Relaxed structures from a DFT study of the N vacancy at the threading screw (c-type) dislocation in AlN (P63mc)

They can include metastable forms and reference structures, such as a clean host or a free molecule. Learned potentials proposed many of the starting structures, and made any amorphous part.

The defect in the dipole's cell (Al336N335, charge -2, net moment 1 μB), relaxed in r2SCAN:
671
Lattice="17.0646 -18.8737 2.4891 20.2065 18.8737 -2.4891 0 0 9.9566" pbc="T T T"
N 26.645 11.673 -1.409
N 17.377 11.678 -1.33
N 15.853 14.335 -1.325
N 20.461 11.69 -1.2
N 23.556 11.685 -1.228
N 18.919 14.403 -1.093
Al 14.23 9.905 -1.027
N 22.015 14.397 -1.04
Al 26.672 9.865 -0.867
Al 15.802 7.233 -0.824
Al 17.35 9.895 -0.765
Al 15.794 12.559 -0.829
N 20.481 17.105 -0.781
Al 25.126 7.167 -0.744
Al 20.454 9.887 -0.65
Al 23.564 9.876 -0.685
Al 25.119 12.569 -0.667
Al 17.35 4.509 -0.557
Al 18.902 7.194 -0.647
Al 22.014 7.181 -0.62
Al 18.897 12.589 -0.618
Al 22.008 12.579 -0.566
Al 20.461 4.493 -0.47
Al 23.587 4.474 -0.526
Al 17.338 15.278 -0.506
Al 20.454 15.276 -0.379
Al 18.908 1.809 -0.236
Al 22.031 1.794 -0.236
N 34.438 1.843 -0.238
N 4.919 4.507 -0.103
N 31.339 1.95 -0.003
Al 1.814 0.883 0.1
Al 4.905 0.881 0.099
N 7.983 4.617 0.099
Al 26.695 -0.95 0.192
Al 14.115 -0.919 0.201
Al 35.985 0.886 0.15
N 9.337 2.078 0.178
N 32.861 4.551 0.223
Al 7.945 0.928 0.257
Al 32.828 0.944 0.271
N 9.598 7.21 0.4
Al 15.765 -3.578 0.495
Al 25.087 -3.593 0.498
Al 6.457 3.598 0.485
N 11.154 9.895 0.535
N 11.066 -4.505 0.607
N 29.823 -4.507 0.633
N 11.159 4.51 0.59
Al 29.826 -1.283 0.734
Al 11.066 1.504 0.676
N 29.72 4.492 0.694
Al 12.663 -3.529 0.828
Al 7.981 6.355 0.807
N 12.71 7.212 0.758
Al 26.615 -6.312 0.871
Al 28.144 -3.68 0.86
Al 31.343 3.542 0.919
Al 9.451 3.777 0.886
N 28.189 7.183 0.885
N 14.259 9.907 0.875
N 12.872 1.969 1.041
N 26.634 9.869 1.033
N 7.981 -4.493 1.065
N 31.607 -1.935 1.136
N 26.626 4.472 1.122
N 14.281 4.561 1.097
N 15.817 7.219 1.077
N 17.362 9.908 1.135
N 15.807 12.611 1.069
Al 11.129 -6.292 1.186
N 9.565 -1.742 1.231
Al 11.119 6.315 1.166
N 25.087 7.176 1.153
N 23.545 9.888 1.216
N 25.093 12.59 1.236
Al 9.572 -9.003 1.327
Al 29.742 -6.271 1.253
N 28.151 1.721 1.323
N 17.345 4.479 1.343
Al 29.78 6.261 1.287
N 18.902 7.187 1.254
N 21.997 7.18 1.282
Al 12.672 9.013 1.313
N 20.453 9.895 1.251
N 18.907 12.61 1.282
N 22.001 12.598 1.334
N 4.907 -4.484 1.356
N 20.443 4.473 1.432
N 23.545 4.466 1.377
N 17.35 15.314 1.386
Al 9.565 -3.624 1.52
N 6.436 -1.78 1.537
N 25.061 1.755 1.547
Al 28.222 8.964 1.474
Al 14.217 11.709 1.466
N 20.452 15.302 1.52
Al 8.016 -6.311 1.56
Al 31.333 -3.644 1.622
N 15.766 1.753 1.58
Al 28.208 3.568 1.581
Al 12.704 3.691 1.56
Al 26.667 6.27 1.64
Al 14.236 6.356 1.574
Al 15.784 9.021 1.62
N 3.365 -1.775 1.68
N 34.468 -1.751 1.652
N 18.876 1.77 1.665
N 21.982 1.765 1.666
Al 25.107 8.967 1.723
Al 26.652 11.64 1.674
Al 17.329 11.707 1.75
Al 15.741 14.418 1.74
Al 17.334 6.304 1.813
Al 18.89 8.996 1.801
Al 22.001 8.984 1.837
Al 23.553 11.675 1.849
Al 6.47 -3.616 1.925
Al 15.772 3.614 1.915
Al 25.119 3.582 1.949
Al 20.446 6.292 1.911
Al 23.559 6.279 1.859
Al 20.441 11.689 1.876
N 17.295 -0.928 1.988
N 20.417 -0.925 1.97
N 23.529 -0.938 1.989
N 1.812 0.924 2.002
N 4.91 0.928 2.005
N 35.972 0.933 2.049
Al 18.872 14.394 1.984
Al 21.997 14.377 2.037
Al 3.36 -3.606 2.086
N 14.089 -0.972 2.12
N 26.63 -0.99 2.07
N 7.952 0.939 2.122
Al 18.886 3.603 2.072
Al 22.001 3.593 2.081
Al 7.883 -0.888 2.234
Al 10.667 -0.714 2.21
Al 29.333 0.611 2.201
Al 26.554 0.863 2.209
Al 14.135 0.951 2.189
N 32.785 0.978 2.191
N 18.878 -14.372 2.339
N 18.863 -3.611 2.254
N 21.975 -3.619 2.26
Al 4.898 -0.914 2.347
Al 32.831 -0.93 2.259
Al 17.315 0.913 2.334
Al 23.535 0.901 2.338
Al 20.434 17.071 2.292
N 15.765 -14.358 2.434
N 20.422 -6.297 2.433
N 15.746 -3.616 2.39
N 25.085 -3.64 2.394
Al 1.809 -0.911 2.39
Al 35.978 -0.907 2.398
Al 20.432 0.908 2.359
N 10.975 1.001 2.437
N 6.477 3.621 2.392
N 17.321 -11.682 2.52
N 20.428 -11.679 2.488
N 18.872 -8.988 2.521
N 17.314 -6.297 2.492
N 23.534 -6.309 2.524
N 23.522 -11.648 2.605
N 15.767 -8.996 2.637
N 21.976 -8.981 2.55
N 14.211 -11.661 2.701
N 25.094 -9 2.727
N 14.205 -6.337 2.695
N 12.633 -3.68 2.734
N 28.18 -3.735 2.728
Al 15.738 -1.765 2.728
Al 18.867 -1.78 2.658
Al 21.979 -1.786 2.662
Al 25.081 -1.795 2.749
N 29.701 -1.129 2.657
Al 3.357 1.781 2.684
N 9.555 3.7 2.745
N 8.025 6.329 2.708
N 26.639 -6.341 2.765
Al 6.438 1.786 2.782
Al 34.391 1.768 2.797
N 31.287 3.66 2.831
Al 17.323 -15.293 2.884
Al 20.425 -15.295 2.862
N 12.642 -8.99 2.893
Al 20.424 -4.477 2.905
Al 18.877 -12.597 3.039
N 11.079 -11.676 3.005
Al 17.324 -4.477 2.965
Al 23.527 -4.484 2.983
Al 4.908 4.485 2.973
Al 14.222 -15.285 3.05
Al 15.777 -12.593 3.143
Al 21.971 -12.586 3.083
Al 17.332 -9.897 3.149
Al 20.425 -9.887 3.109
Al 18.878 -7.183 3.07
Al 21.971 -7.177 3.092
N 11.082 -6.305 3.087
Al 28.131 -1.905 3.102
Al 9.495 1.855 3.051
N 11.16 6.286 3.067
Al 23.513 -9.868 3.22
N 9.532 -8.994 3.226
Al 15.788 -7.204 3.197
N 29.777 -6.28 3.156
Al 14.239 -4.538 3.179
Al 26.607 -4.524 3.241
Al 7.978 4.528 3.23
N 29.736 6.29 3.188
N 12.71 8.984 3.213
Al 14.231 -9.888 3.333
Al 25.068 -7.196 3.265
Al 12.723 -1.958 3.321
Al 32.886 4.516 3.267
Al 12.679 -12.576 3.39
N 9.423 -3.728 3.389
Al 31.33 1.914 3.398
N 28.191 8.978 3.374
N 14.26 11.694 3.363
Al 26.634 -9.866 3.469
Al 12.677 -7.206 3.484
N 7.956 -6.335 3.461
N 31.302 -3.53 3.516
N 12.671 3.532 3.458
N 28.081 3.689 3.462
N 14.25 6.282 3.469
N 26.612 6.309 3.544
Al 9.567 7.204 3.471
N 15.806 8.99 3.518
Al 11.12 -9.905 3.632
Al 28.184 -7.172 3.571
N 25.082 8.983 3.624
Al 11.125 9.909 3.616
N 17.355 11.703 3.647
N 26.635 11.661 3.575
N 15.806 14.43 3.628
Al 11.099 -4.519 3.673
Al 29.705 -4.476 3.736
Al 11.076 4.508 3.687
N 17.346 6.277 3.712
N 18.9 8.986 3.701
N 21.995 8.983 3.739
Al 9.565 -7.219 3.845
N 6.429 -3.581 3.836
N 10.96 -1.371 3.805
N 15.784 3.569 3.806
Al 29.742 4.485 3.757
N 20.441 6.277 3.812
N 23.533 6.273 3.762
Al 12.665 7.208 3.847
N 20.452 11.696 3.778
N 23.549 11.693 3.751
N 29.609 1.264 3.853
N 25.067 3.567 3.86
N 18.902 14.412 3.888
N 22.01 14.403 3.939
N 3.342 -3.576 3.986
N 18.881 3.577 3.97
N 21.976 3.572 3.981
Al 28.219 7.18 3.957
Al 14.224 9.912 3.953
N 7.904 -0.87 4.08
N 26.52 0.838 4.07
N 14.124 0.87 4.104
Al 26.663 9.862 4.116
Al 15.772 12.621 4.128
Al 7.966 -4.602 4.181
Al 9.286 -2.06 4.212
Al 31.022 -1.691 4.245
N 4.884 -0.88 4.247
N 32.774 -0.861 4.157
N 17.302 0.88 4.226
N 23.497 0.871 4.238
Al 27.965 1.976 4.242
Al 14.2 4.5 4.151
Al 26.625 4.551 4.239
Al 15.776 7.208 4.153
Al 25.099 7.196 4.236
Al 17.333 9.905 4.208
N 20.47 17.109 4.19
N 1.797 -0.88 4.289
N 35.953 -0.873 4.29
N 20.413 0.88 4.258
Al 12.466 1.776 4.264
Al 18.885 7.197 4.329
Al 20.444 9.892 4.327
Al 23.554 9.887 4.294
Al 25.117 12.573 4.312
Al 4.899 -4.51 4.434
Al 17.315 4.502 4.418
Al 21.998 7.189 4.359
Al 18.887 12.596 4.358
Al 22.003 12.584 4.412
Al 20.436 4.498 4.508
Al 23.546 4.49 4.454
Al 17.326 15.301 4.466
N 15.797 -1.823 4.623
N 18.875 -1.812 4.556
N 21.968 -1.819 4.559
N 25.06 -1.836 4.636
N 3.385 1.808 4.584
Al 15.708 1.81 4.599
Al 20.45 15.28 4.596
Al 6.432 -1.813 4.675
Al 34.326 -1.786 4.674
N 6.521 1.808 4.683
Al 18.86 1.81 4.735
Al 25.068 1.789 4.677
N 34.441 1.827 4.694
N 17.321 -15.259 4.785
N 20.432 -15.263 4.763
N 20.425 -4.503 4.805
Al 3.344 -1.811 4.765
Al 21.974 1.804 4.75
N 14.204 -15.25 4.947
N 18.879 -12.578 4.939
N 17.322 -4.508 4.865
N 23.538 -4.515 4.883
N 28.131 -1.944 4.916
N 9.7 1.858 4.908
N 4.941 4.497 4.875
N 15.765 -12.573 5.043
N 21.987 -12.572 4.984
N 17.327 -9.896 5.049
N 20.432 -9.886 5.01
N 18.876 -7.197 4.97
N 21.983 -7.193 4.992
Al 20.43 -0.885 5.048
N 23.538 -9.879 5.12
N 15.783 -7.228 5.096
N 14.261 -4.616 5.075
N 26.647 -4.556 5.132
Al 17.341 -0.879 5.06
Al 23.526 -0.894 5.068
Al 1.819 0.884 5.079
Al 4.936 0.879 5.088
Al 35.986 0.886 5.117
N 8.059 4.517 5.121
Al 17.316 -17.091 5.192
N 14.209 -9.879 5.232
N 25.095 -7.215 5.163
N 12.91 -2.075 5.154
Al 14.302 -0.924 5.228
Al 26.651 -0.944 5.163
Al 8.13 0.923 5.187
N 31.499 2.023 5.248
N 32.897 4.595 5.161
N 12.652 -12.544 5.283
Al 18.882 -3.578 5.333
Al 21.982 -3.581 5.339
Al 32.931 0.91 5.301
Al 18.875 -14.396 5.417
N 26.668 -9.884 5.368
N 12.647 -7.209 5.386
N 9.611 7.199 5.369
Al 15.77 -14.398 5.513
N 11.09 -9.893 5.532
N 28.232 -7.194 5.471
Al 20.429 -6.278 5.512
Al 15.787 -3.595 5.456
Al 25.089 -3.586 5.475
Al 6.48 3.581 5.48
N 11.157 9.892 5.515
Al 17.331 -11.699 5.599
Al 20.425 -11.689 5.566
Al 18.881 -8.987 5.598
Al 21.974 -8.977 5.631
Al 17.336 -6.287 5.567
Al 23.531 -6.282 5.603
N 11.087 -4.508 5.572
N 29.803 -4.479 5.633
N 11.18 4.508 5.581
Al 23.513 -11.669 5.693
Al 15.793 -9.006 5.718
N 9.537 -7.207 5.746
Al 11.182 -1.497 5.655
N 29.719 4.502 5.652
N 12.706 7.201 5.744
Al 14.232 -11.683 5.775
Al 25.077 -8.986 5.808
Al 14.264 -6.352 5.789
Al 26.627 -6.294 5.847
Al 28.169 -3.555 5.83
Al 29.809 1.291 5.8
Al 9.583 3.534 5.806
Al 8.021 6.3 5.779
Al 12.796 -3.773 5.863
Al 31.412 3.725 5.935
N 28.187 7.197 5.858
N 14.26 9.9 5.852
Al 12.675 -9.004 5.971
N 9.376 -1.966 6.024
N 14.268 4.495 6.034
N 15.81 7.2 6.049
N 26.645 9.891 6.015
N 15.835 12.58 6.029
Al 11.12 -11.696 6.089
N 7.967 -4.558 6.085
N 28.022 1.882 6.071
N 26.621 4.517 6.144
N 25.086 7.194 6.138
N 17.366 9.892 6.108
Al 11.127 -6.31 6.151
Al 29.737 -6.243 6.244
N 12.684 1.746 6.202
Al 11.117 6.296 6.156
N 18.903 7.184 6.23
N 20.456 9.892 6.229
N 23.549 9.895 6.195
N 25.107 12.6 6.211
Al 9.572 -9.006 6.303
N 4.903 -4.476 6.335
N 31.291 -1.608 6.264
N 17.344 4.483 6.321
Al 29.775 6.276 6.261
N 21.998 7.182 6.26
Al 12.675 9.006 6.291
N 18.919 12.601 6.26
N 22.011 12.598 6.312
N 20.445 4.474 6.41
N 23.543 4.469 6.356
Al 14.229 11.703 6.433
N 17.39 15.314 6.377
Al 9.544 -3.686 6.544
Al 31.285 -3.485 6.541
N 15.813 1.782 6.504
Al 12.683 3.629 6.491
Al 14.231 6.313 6.528
Al 28.227 8.977 6.453
N 20.48 15.3 6.496
Al 8.01 -6.351 6.562
N 6.483 -1.751 6.571
N 34.427 -1.741 6.578
N 25.094 1.748 6.574
N 18.889 1.774 6.637
Al 28.205 3.609 6.606
Al 26.667 6.304 6.641
Al 15.783 9.007 6.592
N 3.373 -1.77 6.665
N 21.989 1.767 6.651
Al 25.113 8.984 6.705
Al 17.346 11.682 6.725
Al 26.676 11.673 6.652
Al 15.813 14.339 6.729
Al 17.336 6.304 6.79
Al 23.561 6.283 6.839
Al 18.895 8.99 6.778
Al 22.006 8.985 6.816
Al 23.566 11.681 6.827
Al 6.475 -3.611 6.905
N 20.421 -0.925 6.949
Al 15.779 3.618 6.892
Al 25.121 3.585 6.935
Al 20.449 6.292 6.89
Al 20.453 11.685 6.855
N 26.55 -0.962 7.042
N 17.332 -0.927 6.967
N 23.5 -0.941 6.966
N 1.832 0.925 6.978
N 4.951 0.929 6.982
N 36.001 0.941 7.019
Al 18.891 3.605 7.047
Al 18.907 14.38 6.963
Al 22.02 14.374 7.015
N 17.335 -17.06 7.09
Al 3.361 -3.602 7.068
N 14.295 -0.935 7.093
N 8.157 0.975 7.107
Al 22.006 3.594 7.064
N 18.871 -3.612 7.234
N 21.973 -3.621 7.24
Al 8.114 -0.948 7.176
Al 11.574 0.725 7.181
Al 14.363 0.892 7.202
Al 26.722 0.899 7.193
N 32.952 0.981 7.167
N 18.886 -14.376 7.318
Al 4.933 -0.912 7.328
Al 32.908 -0.854 7.279
Al 17.352 0.915 7.308
Al 20.446 0.909 7.338
Al 23.562 0.896 7.318
Al 20.504 17.067 7.273
N 15.77 -14.366 7.412
N 20.425 -6.303 7.413
N 15.766 -3.619 7.363
N 25.076 -3.638 7.376
N 11.274 -0.991 7.412
Al 1.815 -0.909 7.365
Al 35.972 -0.901 7.362
N 6.498 3.618 7.376
N 17.326 -11.684 7.499
N 20.437 -11.686 7.467
N 18.876 -8.993 7.499
N 21.984 -8.993 7.53
N 17.32 -6.302 7.468
N 23.535 -6.314 7.503
N 23.546 -11.68 7.589
N 15.773 -8.992 7.617
Al 18.883 -1.781 7.642
Al 21.973 -1.788 7.644
Al 30.115 -0.834 7.622
N 14.221 -11.649 7.674
N 25.097 -9.01 7.705
N 26.638 -6.353 7.74
N 14.22 -6.325 7.689
N 12.69 -3.695 7.723
N 28.165 -3.734 7.722
Al 15.807 -1.783 7.75
Al 25.052 -1.786 7.716
N 29.898 1.007 7.669
Al 3.381 1.781 7.658
Al 6.508 1.768 7.716
N 9.611 3.683 7.712
N 8.038 6.339 7.671
Al 20.437 -15.298 7.84
Al 34.463 1.792 7.821
N 31.344 3.724 7.786
Al 17.329 -15.296 7.864
N 12.645 -8.984 7.871
Al 17.334 -4.485 7.941
Al 20.427 -4.483 7.884
Al 14.225 -15.288 8.02
Al 18.882 -12.599 8.017
N 11.086 -11.67 7.991
Al 18.881 -7.188 8.048
Al 23.524 -4.489 7.959
Al 28.069 -1.89 8
Al 12.751 -1.849 8.024
Al 4.92 4.479 7.954
Al 15.781 -12.593 8.118
Al 21.981 -12.597 8.065
Al 17.335 -9.899 8.129
Al 20.429 -9.893 8.088
Al 21.975 -7.185 8.07
N 11.087 -6.281 8.053
N 29.782 -6.277 8.142
Al 31.424 1.87 8.121
N 11.163 6.306 8.058
Al 23.523 -9.888 8.198
N 9.537 -8.977 8.204
Al 15.796 -7.202 8.184
Al 25.068 -7.205 8.24
Al 14.266 -4.523 8.207
Al 26.6 -4.538 8.2
Al 8.006 4.542 8.159
N 29.741 6.275 8.161
N 12.712 8.993 8.19
Al 14.236 -9.88 8.313
Al 9.522 1.962 8.301
Al 32.915 4.523 8.286
N 14.271 11.679 8.335
Al 12.701 -12.55 8.374
Al 26.637 -9.878 8.444
N 31.427 -3.623 8.432
N 9.576 -3.526 8.443
N 12.823 3.731 8.361
N 14.291 6.336 8.429
N 28.196 8.97 8.353
Al 12.68 -7.198 8.457
Al 28.189 -7.171 8.548
N 7.997 -6.278 8.457
N 28.238 3.491 8.504
N 26.653 6.255 8.536
Al 9.568 7.209 8.454
N 15.821 9.001 8.493
Al 11.123 -9.895 8.613
Al 11.147 4.522 8.646
N 25.097 8.968 8.604
Al 11.123 9.905 8.592
Al 11.171 -4.502 8.67
Al 29.755 -4.454 8.686
N 17.362 6.283 8.694
N 23.551 6.261 8.739
N 18.913 8.979 8.681
N 22.004 8.976 8.717
Al 9.583 -7.2 8.836
N 6.464 -3.567 8.796
N 11.285 1.377 8.781
N 25.111 3.546 8.827
N 15.818 3.582 8.802
Al 29.818 4.465 8.751
N 20.456 6.272 8.791
Al 12.681 7.22 8.813
N 18.908 3.575 8.947
Al 28.235 7.167 8.944
N 3.368 -3.577 8.966
N 14.342 0.874 9.05
N 22.006 3.567 8.963
Al 8.049 -4.495 9.139
N 8.126 -0.867 9.091
N 26.778 0.833 9.102
Al 14.282 4.604 9.149
N 4.95 -0.877 9.221
N 33.126 -0.785 9.153
N 17.365 0.88 9.208
N 20.456 0.878 9.237
N 23.579 0.863 9.212
Al 12.961 2.063 9.185
Al 26.718 4.442 9.192
Al 31.68 -1.914 9.284
Al 9.786 -1.772 9.251
N 1.848 -0.878 9.263
N 36.063 -0.865 9.259
Al 28.536 1.625 9.254
Al 4.934 -4.5 9.409
N 18.862 -1.808 9.542
N 21.984 -1.816 9.544
Al 6.544 -1.807 9.589
N 25.107 -1.835 9.619
N 3.366 1.812 9.557
N 6.448 1.825 9.613
Al 15.817 1.815 9.64
Al 25.204 1.767 9.601
N 20.445 -15.262 9.74
Al 3.396 -1.81 9.734
N 15.724 -1.806 9.651
Al 34.516 -1.792 9.718
N 17.334 -15.256 9.764
N 17.301 -4.497 9.844
N 20.42 -4.5 9.784
N 14.225 -15.238 9.921
N 18.882 -12.575 9.917
N 18.868 -7.19 9.949
N 23.537 -4.513 9.86
N 12.543 -1.855 9.882
N 15.771 -12.563 10.018
N 21.991 -12.576 9.964
N 17.322 -9.884 10.028
N 20.43 -9.885 9.988
N 21.979 -7.192 9.97
N 28.195 -2.003 9.97
Al 20.434 -0.885 10.028
Al 23.556 -0.893 10.047
N 23.536 -9.88 10.095
N 15.761 -7.195 10.081
N 25.088 -7.22 10.139
N 26.632 -4.578 10.099
N 14.184 -4.515 10.098
Al 17.312 -0.878 10.05
Al 17.338 -17.09 10.172
N 14.209 -9.869 10.211
N 12.671 -12.538 10.271
N 26.666 -9.883 10.346
Al 18.872 -3.576 10.311
Al 21.981 -3.581 10.318
Al 18.884 -14.394 10.395
N 12.634 -7.198 10.355
Al 15.784 -14.386 10.489
Al 20.429 -11.688 10.544
N 11.09 -9.89 10.51
N 28.226 -7.198 10.45
Al 17.327 -6.277 10.549
Al 20.425 -6.275 10.491
Al 17.334 -11.69 10.577
Al 18.879 -8.982 10.577
Al 21.973 -8.976 10.607
Al 23.527 -6.282 10.581
Al 23.519 -11.669 10.662
Al 15.785 -8.986 10.697
N 9.54 -7.2 10.733
Al 14.242 -11.672 10.76
Al 25.073 -8.988 10.784
Al 14.224 -6.296 10.76
Al 12.674 -8.993 10.949
Al 11.125 -11.697 11.062
N 17.332 -17.055 12.072
